Relaxed structures: P42/mnm IrO2(100) on P-43m Cu3NbS4(110)

3 cells of IrO2(100) on 1 of Cu3NbS4(110), with [01-1] along [001]; the film is strained by −0.4% and −0.5% in the plane and +0.7% along its normal. The learned potential PET-MAD placed the film on the substrate, for up to three pairs of terminations. DFT then relaxed up to 6 Å on each side of the interface, with the rest of the substrate held and the rest of the film rigid, and the same atoms of each slab alone.

The interface (15 Cu, 18 Ir, 5 Nb, 36 O and 20 S atoms), relaxed in r2SCAN+rVV10:
94
Lattice="5.4478 0 0 0 7.7043 0 0 0 46.08" pbc="T T F"
S 4.175 4.192 6.872
Cu 2.966 5.982 7.311
Nb 2.737 3.847 8.694
S 1.358 2.036 8.761
Cu 0.012 3.936 8.796
S 1.399 5.806 8.868
S 4.035 3.815 10.614
S 4.059 0.001 10.731
Cu 2.665 1.929 10.664
Cu 2.767 5.737 10.72
Cu 0 0 12.614
Nb 2.724 0 12.614
S 1.389 1.887 12.614
S 1.389 5.817 12.614
S 4.059 0 14.501
Cu 2.724 1.926 14.54
Cu 2.724 5.778 14.54
S 4.059 3.852 14.578
S 1.389 1.965 16.466
Cu 0 3.852 16.466
Nb 2.724 3.852 16.466
S 1.389 5.74 16.466
S 4.059 0 18.43
Cu 2.724 1.926 18.392
S 4.059 3.852 18.353
Cu 2.724 5.778 18.392
Cu 0 0 20.318
Nb 2.724 0 20.318
S 1.389 1.887 20.318
S 1.389 5.817 20.318
S 3.701 3.63 22.047
S 4.109 0.013 22.178
Cu 2.902 5.721 22.194
Cu 2.423 1.819 22.45
Cu 5.199 2.696 23.397
S 1.999 6.193 24.279
Nb 2.668 3.856 24.384
S 1.358 1.721 24.498
S 4.848 4.278 25.066
Cu 3.973 6.363 25.147
O 3.847 1.674 26.044
O 0.063 6.907 26.037
O 1.845 4.123 26.187
Ir 0.024 0.976 26.825
Ir 3.651 3.473 26.848
Ir 1.761 6.061 26.792
O 1.682 0.196 27.587
O 5.317 2.762 27.669
O 3.43 5.311 27.654
O 4.399 0.205 28.282
O 2.558 2.739 28.328
O 0.751 5.347 28.317
Ir 2.716 0.93 29.073
Ir 0.908 3.516 29.106
Ir 4.531 6.081 29.078
O 1.08 1.704 29.92
O 4.71 4.289 29.924
O 2.902 6.84 29.913
O 3.795 1.701 30.513
O 1.991 4.277 30.524
O 0.176 6.846 30.507
Ir 5.432 0.933 31.342
Ir 3.617 3.503 31.345
Ir 1.804 6.072 31.343
O 1.619 0.164 32.172
O 5.251 2.732 32.172
O 3.435 5.3 32.172
O 4.342 0.161 32.77
O 2.526 2.729 32.77
O 0.71 5.297 32.77
Ir 2.708 0.927 33.598
Ir 0.892 3.495 33.598
Ir 4.524 6.064 33.598
O 1.08 1.704 34.449
O 4.712 4.272 34.449
O 2.896 6.841 34.449
O 3.806 1.704 35.019
O 1.99 4.272 35.019
O 0.174 6.84 35.019
Ir 5.437 0.931 35.871
Ir 3.621 3.499 35.871
Ir 1.806 6.068 35.871
O 1.63 0.166 36.706
O 5.262 2.734 36.706
O 3.446 5.302 36.706
O 4.352 0.164 37.285
O 2.536 2.732 37.285
O 0.721 5.3 37.285
Ir 2.686 0.907 38.124
Ir 0.87 3.475 38.124
Ir 4.502 6.043 38.124
O 1.332 1.873 39.123
O 4.964 4.441 39.123
O 3.148 7.01 39.123

The strained slab of P42/mnm IrO2(100) alone (18 Ir and 36 O atoms), relaxed in r2SCAN+rVV10:
54
Lattice="5.4478 0 0 0 7.7043 0 0 0 26.88" pbc="T T F"
O 3.868 1.742 6.878
O 2.053 4.31 6.878
O 0.237 6.878 6.878
Ir 5.338 0.854 7.797
Ir 3.522 3.422 7.797
Ir 1.706 5.99 7.797
O 1.576 0.122 8.605
O 5.208 2.69 8.605
O 3.392 5.258 8.605
O 4.314 0.136 9.267
O 2.498 2.704 9.268
O 0.682 5.272 9.268
Ir 2.636 0.874 10.049
Ir 0.82 3.442 10.049
Ir 4.452 6.01 10.049
O 1.005 1.645 10.89
O 4.637 4.213 10.89
O 2.821 6.781 10.891
O 3.734 1.649 11.482
O 1.918 4.217 11.482
O 0.102 6.785 11.482
Ir 5.362 0.875 12.317
Ir 3.546 3.443 12.317
Ir 1.73 6.011 12.317
O 1.547 0.104 13.145
O 5.179 2.672 13.145
O 3.363 5.24 13.145
O 4.27 0.101 13.744
O 2.454 2.669 13.744
O 0.639 5.237 13.744
Ir 2.637 0.868 14.571
Ir 0.821 3.436 14.571
Ir 4.453 6.004 14.571
O 1.008 1.645 15.422
O 4.64 4.213 15.422
O 2.824 6.781 15.422
O 3.734 1.644 15.992
O 1.918 4.212 15.992
O 0.103 6.78 15.992
Ir 5.366 0.872 16.844
Ir 3.55 3.44 16.844
Ir 1.734 6.008 16.844
O 1.559 0.106 17.679
O 5.191 2.674 17.679
O 3.375 5.242 17.679
O 4.281 0.104 18.259
O 2.465 2.672 18.259
O 0.649 5.24 18.259
Ir 2.614 0.847 19.097
Ir 0.798 3.415 19.097
Ir 4.43 5.984 19.097
O 1.26 1.814 20.097
O 4.892 4.382 20.097
O 3.076 6.95 20.097
